Relaxed crystal structures

In2BiP (I-42d), relaxed in r2SCANh:
{"group": "I-42d", "cell": {"a": 6.333, "c": 12.43}, "sites": [["In", "8d", 0.2924, 0.25, 0.125], ["Bi", "4a", 0, 0, 0], ["P", "4b", 0, 0, 0.5]]}
